Relaxed structures: R-3c TeO3(0001) on Pnma BaCu2Se2(001)

4 cells of TeO3(0001) on 2 of BaCu2Se2(001), with [01-10] along [010]; the film is strained by −1.3% and −2.6% in the plane and +0.7% along its normal. The learned potential PET-MAD placed the film on the substrate, for up to three pairs of terminations. DFT then relaxed up to 6 Å on each side of the interface, with the rest of the substrate held and the rest of the film rigid, and the same atoms of each slab alone.

The interface (Ba20Cu40O108Se40Te36), relaxed in r2SCAN+rVV10:
244
Lattice="8.3507 0 0 0 9.5107 0 0 0 61.44" pbc="T T F"
Se 3.151 3.125 6.789
Se 7.327 3.125 6.789
Cu 1.068 4.253 6.975
Cu 5.243 4.253 6.975
Cu 3.134 1.033 7.614
Cu 7.309 1.033 7.614
Se 1.038 6.386 7.974
Se 5.213 6.386 7.974
Cu 1.047 8.759 8.405
Cu 5.222 8.759 8.405
Cu 3.126 5.445 8.662
Cu 7.301 5.445 8.662
Se 3.133 9.28 9.495
Se 7.308 9.28 9.495
Ba 1.046 2.587 9.599
Ba 5.222 2.587 9.599
Ba 1.043 7.135 11.148
Ba 5.219 7.135 11.148
Se 3.132 4.588 11.159
Se 7.308 4.588 11.159
Cu 3.131 0.523 11.817
Cu 7.307 0.523 11.817
Cu 1.044 4.016 12.548
Cu 5.219 4.016 12.548
Se 1.044 1.514 12.594
Se 5.219 1.514 12.594
Se 3.131 7.997 13.434
Se 7.307 7.997 13.434
Cu 3.131 5.495 13.48
Cu 7.307 5.495 13.48
Cu 1.044 8.987 14.211
Cu 5.219 8.987 14.211
Se 1.044 4.961 14.836
Se 5.219 4.961 14.836
Ba 3.131 2.296 14.92
Ba 7.307 2.296 14.92
Ba 3.131 7.051 16.483
Ba 7.307 7.051 16.483
Se 1.044 0.206 16.568
Se 5.219 0.206 16.568
Cu 1.044 4.232 17.193
Cu 5.219 4.232 17.193
Cu 3.131 0.739 17.924
Cu 7.307 0.739 17.924
Se 3.131 3.241 17.97
Se 7.307 3.241 17.97
Se 1.044 6.269 18.81
Se 5.219 6.269 18.81
Cu 1.044 8.771 18.856
Cu 5.219 8.771 18.856
Cu 3.131 5.279 19.587
Cu 7.307 5.279 19.587
Se 3.131 9.305 20.212
Se 7.307 9.305 20.212
Ba 1.044 2.459 20.296
Ba 5.219 2.459 20.296
Se 3.131 4.549 21.944
Se 7.307 4.549 21.944
Ba 1.044 7.215 21.859
Ba 5.219 7.215 21.859
Cu 3.131 0.523 22.568
Cu 7.307 0.523 22.568
Se 1.044 1.514 23.345
Se 5.219 1.514 23.345
Cu 1.044 4.016 23.3
Cu 5.219 4.016 23.3
Cu 3.131 5.495 24.232
Cu 7.307 5.495 24.232
Se 3.131 7.997 24.186
Se 7.307 7.997 24.186
Cu 1.044 8.987 24.963
Cu 5.219 8.987 24.963
Se 1.044 4.961 25.587
Se 5.219 4.961 25.587
Ba 3.131 2.296 25.672
Ba 7.307 2.296 25.672
Se 1.044 0.198 27.266
Se 5.211 0.232 27.255
Ba 3.109 7.037 27.269
Ba 7.305 7.039 27.29
Cu 1.045 4.245 28.03
Cu 5.212 4.184 28.011
Cu 3.069 0.768 28.635
Cu 7.348 0.765 28.588
Se 7.329 3.236 28.739
Se 3.101 3.239 28.769
Cu 5.176 8.739 29.475
Se 1.055 6.2 29.629
Se 5.176 6.219 29.553
Cu 1.047 8.733 29.58
Cu 7.304 5.144 30.371
Cu 3.131 5.119 30.503
Se 7.288 9.29 30.749
Se 3.11 9.29 30.813
Ba 5.216 2.325 31.112
Ba 0.954 2.157 32.091
Ba 5.263 7.523 32.464
Se 6.713 4.704 32.641
Ba 0.99 7.283 32.676
Se 3.184 4.605 32.896
O 3.447 2.87 33.017
O 7.012 2.951 33.001
O 1.472 4.652 33.294
O 3.1 7.643 34.009
O 0.735 0.33 34.058
O 7.245 7.92 34.115
Te 8.121 4.121 35.434
Te 4.001 6.65 35.379
Te 8.082 9.015 35.391
Te 3.95 1.736 35.541
O 2.533 5.874 36.336
O 1.097 8.056 36.289
O 1.193 3.305 36.431
O 4.083 3.397 36.392
O 8.231 5.743 36.408
O 5.364 0.948 36.514
O 2.509 1.038 36.515
O 8.152 1.054 36.54
O 6.721 3.394 36.486
O 4.053 8.214 36.505
O 5.377 5.681 36.635
O 6.741 8.25 36.588
Te 1.193 6.568 37.597
Te 1.154 1.811 37.692
Te 5.401 4.195 37.699
Te 5.378 8.917 37.718
O 1.255 0.224 38.733
O 2.529 2.629 38.732
O 5.426 2.599 38.731
O 3.958 4.888 38.748
O 1.292 4.991 38.689
O 8.15 7.268 38.72
O 2.527 7.413 38.682
O 3.979 0.174 38.764
O 6.708 0.258 38.787
O 8.136 2.564 38.779
O 6.75 4.958 38.824
O 5.425 7.354 38.788
Te 6.763 1.807 39.901
Te 2.589 4.184 39.88
Te 6.779 6.547 39.889
Te 2.589 8.932 39.884
O 2.616 0.985 40.991
O 8.124 0.969 40.971
O 5.387 1.072 40.989
O 3.949 3.346 40.971
O 1.211 3.449 40.989
O 6.791 3.363 40.991
O 2.616 5.741 40.991
O 8.124 5.724 40.971
O 5.387 5.827 40.989
O 3.949 8.102 40.971
O 6.791 8.118 40.991
O 1.211 8.205 40.989
Te 3.983 1.797 42.078
Te 8.159 4.175 42.078
Te 3.983 6.552 42.078
Te 8.159 8.93 42.078
O 6.758 0.148 43.168
O 1.176 0.234 43.164
O 4.018 0.25 43.187
O 2.583 2.526 43.168
O 5.351 2.611 43.164
O 8.193 2.628 43.187
O 6.758 4.903 43.168
O 1.176 4.989 43.164
O 4.018 5.006 43.187
O 2.583 7.281 43.168
O 5.351 7.367 43.164
O 8.193 7.383 43.187
Te 1.201 1.798 44.267
Te 5.377 4.176 44.267
Te 1.201 6.554 44.267
Te 5.377 8.931 44.267
O 2.557 0.969 45.35
O 6.732 3.346 45.35
O 2.557 5.724 45.35
O 6.732 8.102 45.35
O 5.4 0.985 45.37
O 8.17 1.072 45.368
O 1.224 3.363 45.37
O 3.995 3.449 45.368
O 5.4 5.741 45.37
O 8.17 5.827 45.368
O 1.224 8.118 45.37
O 3.995 8.205 45.368
Te 6.767 1.797 46.456
Te 2.592 4.175 46.456
Te 6.767 6.552 46.456
Te 2.592 8.93 46.456
O 1.191 0.148 47.547
O 3.959 0.234 47.542
O 5.366 2.526 47.547
O 8.134 2.611 47.542
O 1.191 4.903 47.547
O 3.959 4.989 47.542
O 5.366 7.281 47.547
O 8.134 7.367 47.542
O 6.801 0.25 47.566
O 2.626 2.628 47.566
O 6.801 5.006 47.566
O 2.626 7.383 47.566
Te 3.97 1.801 48.646
Te 8.172 4.164 48.644
Te 3.97 6.557 48.646
Te 8.172 8.919 48.644
O 8.179 0.949 49.807
O 5.355 1.017 49.773
O 2.601 1.066 49.803
O 1.155 3.338 49.796
O 4.014 3.366 49.784
O 6.791 3.437 49.771
O 8.179 5.704 49.807
O 2.601 5.821 49.803
O 5.355 5.772 49.773
O 1.155 8.093 49.796
O 4.014 8.121 49.784
O 6.791 8.193 49.771
Te 5.401 4.191 50.818
Te 5.401 8.946 50.818
Te 1.177 1.759 50.905
Te 1.177 6.515 50.905
O 5.424 2.622 51.887
O 5.424 7.378 51.887
O 4.03 0.179 51.966
O 8.127 2.515 52.001
O 4.03 4.935 51.966
O 8.127 7.27 52.001
O 1.273 0.222 52.053
O 1.273 4.977 52.053
O 6.639 0.132 52.222
O 2.497 2.506 52.16
O 6.639 4.888 52.222
O 2.497 7.262 52.16
Te 6.689 1.817 53.105
Te 2.751 4.128 53.116
Te 6.689 6.572 53.105
Te 2.751 8.883 53.116
O 4.875 1.812 54.18
O 4.297 3.068 54.248
O 4.875 6.567 54.18
O 4.297 7.823 54.248
O 7.685 1.721 54.603
O 7.685 6.476 54.603

The interface (Ba20Cu40O108Se40Te36), relaxed in r2SCAN+rVV10:
244
Lattice="8.3507 0 0 0 9.5107 0 0 0 61.44" pbc="T T F"
Se 1.049 6.055 6.894
Se 5.224 6.055 6.894
Cu 1.041 8.428 7.388
Cu 5.216 8.428 7.388
Cu 3.136 5.602 7.861
Cu 7.311 5.602 7.861
Se 3.13 9.509 8.144
Se 7.306 9.509 8.144
Ba 1.042 2.58 8.395
Ba 5.218 2.58 8.395
Se 3.135 4.534 10.087
Se 7.31 4.534 10.087
Ba 1.044 7.178 10.069
Ba 5.22 7.178 10.069
Cu 3.132 0.508 10.535
Cu 7.307 0.508 10.535
Se 1.044 1.477 11.412
Se 5.219 1.477 11.412
Cu 1.047 3.968 11.422
Cu 5.222 3.968 11.422
Cu 3.131 5.495 12.335
Cu 7.307 5.495 12.335
Se 3.131 7.997 12.289
Se 7.307 7.997 12.289
Cu 1.044 8.987 13.066
Cu 5.219 8.987 13.066
Se 1.044 4.961 13.691
Se 5.219 4.961 13.691
Ba 3.131 2.296 13.775
Ba 7.307 2.296 13.775
Ba 3.131 7.051 15.338
Ba 7.307 7.051 15.338
Se 1.044 0.206 15.423
Se 5.219 0.206 15.423
Cu 1.044 4.232 16.048
Cu 5.219 4.232 16.048
Cu 3.131 0.739 16.779
Cu 7.307 0.739 16.779
Se 3.131 3.241 16.825
Se 7.307 3.241 16.825
Se 1.044 6.269 17.665
Se 5.219 6.269 17.665
Cu 1.044 8.771 17.711
Cu 5.219 8.771 17.711
Cu 3.131 5.279 18.442
Cu 7.307 5.279 18.442
Se 3.131 9.305 19.067
Se 7.307 9.305 19.067
Ba 1.044 2.459 19.151
Ba 5.219 2.459 19.151
Ba 1.044 7.215 20.714
Ba 5.219 7.215 20.714
Se 3.131 4.549 20.799
Se 7.307 4.549 20.799
Cu 3.131 0.523 21.424
Cu 7.307 0.523 21.424
Se 1.044 1.514 22.2
Se 5.219 1.514 22.2
Cu 1.044 4.016 22.155
Cu 5.219 4.016 22.155
Se 3.131 7.997 23.041
Se 7.307 7.997 23.041
Cu 3.131 5.495 23.087
Cu 7.307 5.495 23.087
Cu 1.044 8.987 23.818
Cu 5.219 8.987 23.818
Se 1.044 4.961 24.442
Se 5.219 4.961 24.442
Ba 3.131 2.296 24.527
Ba 7.307 2.296 24.527
Ba 3.131 7.051 26.09
Ba 7.307 7.051 26.09
Se 1.044 0.206 26.175
Se 5.219 0.206 26.175
Cu 1.044 4.232 26.799
Cu 5.219 4.232 26.799
Cu 3.131 0.739 27.531
Cu 7.307 0.739 27.531
Se 3.131 3.241 27.576
Se 7.307 3.241 27.576
Se 1.064 6.277 28.437
Se 5.185 6.262 28.465
Cu 1.048 8.733 28.575
Cu 5.188 8.723 28.584
Cu 7.317 5.347 29.122
Cu 3.112 5.398 29.418
Ba 1.037 2.57 29.774
Se 3.119 9.281 29.849
Se 7.294 9.272 29.797
Ba 5.142 2.479 29.982
Se 7.263 4.463 31.317
Se 3.036 4.478 31.588
Cu 7.191 0.53 32.013
Ba 5.184 6.966 32.103
Cu 3.409 0.246 32.248
Ba 0.928 7.266 32.188
Se 1.539 1.578 32.722
Cu 0.485 4.016 32.949
Se 5.301 1.393 33.08
O 0.418 0.338 33.219
Cu 5.706 3.681 33.176
O 3.148 7.997 33.355
O 7.064 7.664 33.781
O 1.456 2.709 34.067
O 5.84 5.318 34.12
O 0.371 5.584 34.085
Te 7.223 6.272 35.035
Te 3.131 8.944 35.191
Te 3.095 4.042 35.312
Te 7.298 1.68 35.356
O 3.257 7.239 36.106
O 3.236 2.371 36.21
O 0.186 7.199 36.22
O 1.552 9.446 36.224
O 7.261 0.059 36.314
O 5.854 2.421 36.342
O 7.329 4.756 36.305
O 5.883 7.088 36.255
O 1.689 4.717 36.36
O 4.402 4.824 36.443
O 4.545 0.076 36.455
O 0.282 2.446 36.48
Te 4.52 6.456 37.41
Te 0.26 8.695 37.407
Te 4.519 1.636 37.499
Te 0.278 4.054 37.49
O 0.38 0.767 38.547
O 3.074 0.931 38.529
O 3.095 5.736 38.515
O 1.636 7.931 38.502
O 5.854 0.86 38.614
O 1.636 3.219 38.569
O 4.535 3.206 38.565
O 7.256 3.306 38.593
O 0.367 5.613 38.56
O 5.809 5.594 38.557
O 4.547 7.984 38.555
O 7.236 8.026 38.554
Te 1.684 1.642 39.649
Te 5.87 4.044 39.67
Te 1.716 6.415 39.662
Te 5.884 8.787 39.676
O 4.496 0.007 40.773
O 1.726 0.094 40.775
O 7.234 0.11 40.755
O 0.321 2.385 40.773
O 3.058 2.488 40.755
O 5.901 2.471 40.775
O 1.726 4.849 40.775
O 4.496 4.763 40.773
O 7.234 4.866 40.755
O 0.321 7.141 40.773
O 3.058 7.243 40.755
O 5.901 7.227 40.775
Te 7.268 1.66 41.861
Te 3.093 4.038 41.861
Te 7.268 6.415 41.861
Te 3.093 8.793 41.861
O 0.285 0.846 42.947
O 4.46 3.223 42.947
O 0.285 5.601 42.947
O 4.46 7.978 42.947
O 3.127 0.829 42.971
O 5.868 0.931 42.952
O 7.303 3.206 42.971
O 1.692 3.309 42.952
O 3.127 5.584 42.971
O 5.868 5.687 42.952
O 7.303 7.962 42.971
O 1.692 8.064 42.952
Te 4.486 1.659 44.051
Te 0.311 4.036 44.051
Te 4.486 6.414 44.051
Te 0.311 8.792 44.051
O 1.666 0.11 45.133
O 5.842 2.488 45.133
O 1.666 4.866 45.133
O 5.842 7.243 45.133
O 7.28 0.007 45.151
O 4.509 0.094 45.153
O 3.104 2.385 45.151
O 0.334 2.471 45.153
O 4.509 4.849 45.153
O 7.28 4.763 45.151
O 3.104 7.141 45.151
O 0.334 7.227 45.153
Te 1.701 1.66 46.24
Te 5.877 4.038 46.24
Te 1.701 6.415 46.24
Te 5.877 8.793 46.24
O 3.068 0.846 47.326
O 5.911 0.829 47.349
O 0.301 0.931 47.33
O 1.735 3.206 47.349
O 7.244 3.223 47.326
O 4.476 3.309 47.33
O 3.068 5.601 47.326
O 5.911 5.584 47.349
O 0.301 5.687 47.33
O 1.735 7.962 47.349
O 7.244 7.978 47.326
O 4.476 8.064 47.33
Te 7.282 1.67 48.428
Te 3.08 4.033 48.43
Te 7.282 6.426 48.428
Te 3.08 8.789 48.43
O 1.711 0.013 49.586
O 4.464 0.062 49.556
O 7.289 0.13 49.591
O 5.901 2.397 49.554
O 0.265 2.497 49.58
O 3.124 2.469 49.567
O 1.711 4.769 49.586
O 4.464 4.818 49.556
O 7.289 4.886 49.591
O 3.124 7.224 49.567
O 5.901 7.152 49.554
O 0.265 7.252 49.58
Te 4.511 1.643 50.602
Te 4.511 6.399 50.602
Te 0.286 4.075 50.689
Te 0.286 8.831 50.689
O 3.14 0.9 51.75
O 4.534 3.212 51.67
O 3.14 5.655 51.75
O 4.534 7.967 51.67
O 0.382 0.857 51.837
O 7.236 3.32 51.785
O 0.382 5.612 51.837
O 7.236 8.075 51.785
O 1.606 3.328 51.943
O 1.606 8.084 51.943
O 5.749 0.947 52.005
O 5.749 5.702 52.005
Te 1.861 1.706 52.9
Te 5.799 4.018 52.888
Te 1.861 6.462 52.9
Te 5.799 8.773 52.888
O 3.406 2.767 54.032
O 3.984 4.023 53.964
O 3.406 7.522 54.032
O 3.984 8.778 53.964
O 6.795 4.114 54.387
O 6.795 8.869 54.387

The interface (Ba20Cu40O108Se40Te36), relaxed in r2SCAN+rVV10:
244
Lattice="8.3507 0 0 0 9.5107 0 0 0 61.44" pbc="T T F"
Se 3.129 9.407 6.88
Se 7.304 9.407 6.88
Ba 1.041 2.258 7.106
Ba 5.216 2.258 7.106
Ba 1.041 7.338 8.376
Ba 5.216 7.338 8.376
Se 3.132 4.642 8.462
Se 7.308 4.642 8.462
Cu 3.133 0.481 9.213
Cu 7.309 0.481 9.213
Cu 1.044 4.056 9.87
Cu 5.219 4.056 9.87
Se 1.045 1.542 10.031
Se 5.22 1.542 10.031
Cu 3.132 5.466 10.816
Cu 7.308 5.466 10.816
Se 3.132 7.985 10.77
Se 7.307 7.985 10.77
Cu 1.047 8.923 11.609
Cu 5.222 8.923 11.609
Se 1.044 4.961 12.191
Se 5.219 4.961 12.191
Ba 3.131 2.296 12.275
Ba 7.307 2.296 12.275
Ba 3.131 7.051 13.838
Ba 7.307 7.051 13.838
Se 1.044 0.206 13.923
Se 5.219 0.206 13.923
Cu 1.044 4.232 14.547
Cu 5.219 4.232 14.547
Cu 3.131 0.739 15.279
Cu 7.307 0.739 15.279
Se 3.131 3.241 15.324
Se 7.307 3.241 15.324
Se 1.044 6.269 16.165
Se 5.219 6.269 16.165
Cu 1.044 8.771 16.211
Cu 5.219 8.771 16.211
Cu 3.131 5.279 16.942
Cu 7.307 5.279 16.942
Se 3.131 9.305 17.567
Se 7.307 9.305 17.567
Ba 1.044 2.459 17.651
Ba 5.219 2.459 17.651
Ba 1.044 7.215 19.214
Ba 5.219 7.215 19.214
Se 3.131 4.549 19.299
Se 7.307 4.549 19.299
Cu 3.131 0.523 19.923
Cu 7.307 0.523 19.923
Se 1.044 1.514 20.7
Se 5.219 1.514 20.7
Cu 1.044 4.016 20.654
Cu 5.219 4.016 20.654
Se 3.131 7.997 21.541
Se 7.307 7.997 21.541
Cu 3.131 5.495 21.586
Cu 7.307 5.495 21.586
Cu 1.044 8.987 22.318
Cu 5.219 8.987 22.318
Se 1.044 4.961 22.942
Se 5.219 4.961 22.942
Ba 3.131 2.296 23.027
Ba 7.307 2.296 23.027
Ba 3.131 7.051 24.59
Ba 7.307 7.051 24.59
Se 1.044 0.206 24.674
Se 5.219 0.206 24.674
Cu 1.044 4.232 25.299
Cu 5.219 4.232 25.299
Cu 3.131 0.739 26.03
Cu 7.307 0.739 26.03
Se 3.131 3.241 26.076
Se 7.307 3.241 26.076
Se 1.044 6.269 26.917
Se 5.219 6.269 26.917
Cu 1.044 8.771 26.962
Cu 5.219 8.771 26.962
Cu 3.131 5.279 27.694
Cu 7.307 5.279 27.694
Ba 5.232 2.51 28.349
Se 3.165 9.245 28.278
Se 7.329 9.26 28.295
Ba 1.04 2.623 28.422
Se 3.118 4.491 29.952
Se 7.253 4.548 29.989
Ba 5.121 7.009 30.136
Ba 0.97 7.057 30.295
Cu 3.424 0.669 30.508
Cu 7.446 0.727 30.51
Se 1.318 1.296 31.218
Cu 5.186 3.866 31.325
Se 5.419 1.514 31.431
O 5.05 5.427 32.433
O 1.247 7.792 32.712
Cu 0.046 9.475 32.662
Se 2.986 7.439 32.831
Se 6.52 8.118 32.823
Cu 4.49 9.382 32.958
Cu 6.689 5.628 33.238
Cu 3.468 4.945 33.251
Cu 1.997 2.054 33.37
O 0.013 5.34 33.885
O 2.234 3.883 34.145
O 3.563 1.09 34.171
O 0.331 1.424 34.208
Te 4.854 2.082 35.274
Te 0.773 9.412 35.347
Te 0.851 4.537 35.352
Te 4.932 6.935 35.495
O 2.189 5.47 36.316
O 5.058 0.511 36.366
O 7.682 0.524 36.438
O 3.566 2.864 36.448
O 5.078 5.297 36.415
O 2.114 0.63 36.506
O 0.869 2.971 36.462
O 6.318 2.992 36.496
O 7.78 5.245 36.48
O 3.528 7.694 36.508
O 6.339 7.753 36.468
O 0.828 7.712 36.577
Te 2.201 2.166 37.615
Te 6.41 4.472 37.6
Te 2.124 6.942 37.629
Te 6.371 9.314 37.616
O 3.543 1.336 38.698
O 0.799 1.439 38.708
O 6.434 1.356 38.711
O 2.272 3.744 38.674
O 4.977 3.822 38.718
O 3.509 6.082 38.657
O 6.45 6.08 38.67
O 2.26 8.487 38.743
O 7.689 8.473 38.723
O 4.975 8.575 38.697
O 7.735 3.721 38.757
O 0.818 6.142 38.777
Te 7.775 2.16 39.833
Te 3.599 4.546 39.816
Te 7.76 6.904 39.819
Te 3.593 9.297 39.827
O 2.214 0.513 40.932
O 4.951 0.616 40.913
O 7.794 0.599 40.934
O 6.389 2.891 40.932
O 0.776 2.994 40.913
O 3.618 2.977 40.934
O 2.214 5.269 40.932
O 4.951 5.371 40.913
O 7.794 5.355 40.934
O 6.389 7.646 40.932
O 0.776 7.749 40.913
O 3.618 7.732 40.934
Te 4.986 2.166 42.02
Te 0.81 4.543 42.02
Te 4.986 6.921 42.02
Te 0.81 9.299 42.02
O 0.845 1.334 43.13
O 3.585 1.437 43.11
O 6.353 1.351 43.106
O 2.178 3.729 43.106
O 5.02 3.712 43.13
O 7.761 3.815 43.11
O 0.845 6.09 43.13
O 6.353 6.106 43.106
O 3.585 6.192 43.11
O 2.178 8.484 43.106
O 5.02 8.467 43.13
O 7.761 8.57 43.11
Te 2.203 2.164 44.209
Te 6.379 4.542 44.209
Te 2.203 6.92 44.209
Te 6.379 9.297 44.209
O 4.997 0.513 45.31
O 2.227 0.599 45.312
O 7.734 0.616 45.292
O 0.822 2.891 45.31
O 3.559 2.994 45.292
O 6.402 2.977 45.312
O 4.997 5.269 45.31
O 2.227 5.355 45.312
O 7.734 5.371 45.292
O 0.822 7.646 45.31
O 3.559 7.749 45.292
O 6.402 7.732 45.312
Te 7.769 2.166 46.398
Te 3.594 4.543 46.398
Te 7.769 6.921 46.398
Te 3.594 9.299 46.398
O 3.628 1.334 47.508
O 0.786 1.351 47.484
O 6.369 1.437 47.489
O 4.961 3.729 47.484
O 7.803 3.712 47.508
O 2.193 3.815 47.489
O 0.786 6.106 47.484
O 3.628 6.09 47.508
O 6.369 6.192 47.489
O 4.961 8.484 47.484
O 7.803 8.467 47.508
O 2.193 8.57 47.489
Te 4.973 2.161 48.589
Te 0.824 4.554 48.586
Te 4.973 6.917 48.589
Te 0.824 9.309 48.586
O 7.793 0.525 49.713
O 2.158 0.625 49.738
O 5.017 0.597 49.726
O 3.603 2.897 49.745
O 6.357 2.946 49.715
O 0.831 3.014 49.75
O 7.793 5.28 49.713
O 2.158 5.38 49.738
O 5.017 5.352 49.726
O 3.603 7.652 49.745
O 6.357 7.701 49.715
O 0.831 7.769 49.75
Te 2.179 2.203 50.847
Te 6.404 4.527 50.761
Te 2.179 6.959 50.847
Te 6.404 9.282 50.761
O 6.427 1.34 51.829
O 6.427 6.095 51.829
O 0.778 1.448 51.943
O 5.033 3.783 51.908
O 0.778 6.203 51.943
O 5.033 8.539 51.908
O 2.275 3.74 51.995
O 2.275 8.496 51.995
O 3.499 1.456 52.102
O 3.499 6.212 52.102
O 7.641 3.83 52.164
O 7.641 8.586 52.164
Te 7.692 2.146 53.047
Te 7.692 6.901 53.047
Te 3.753 4.59 53.058
Te 3.753 9.345 53.058
O 5.877 2.151 54.123
O 5.877 6.906 54.123
O 5.299 0.895 54.19
O 5.299 5.65 54.19
O 0.337 2.242 54.545
O 0.337 6.997 54.545
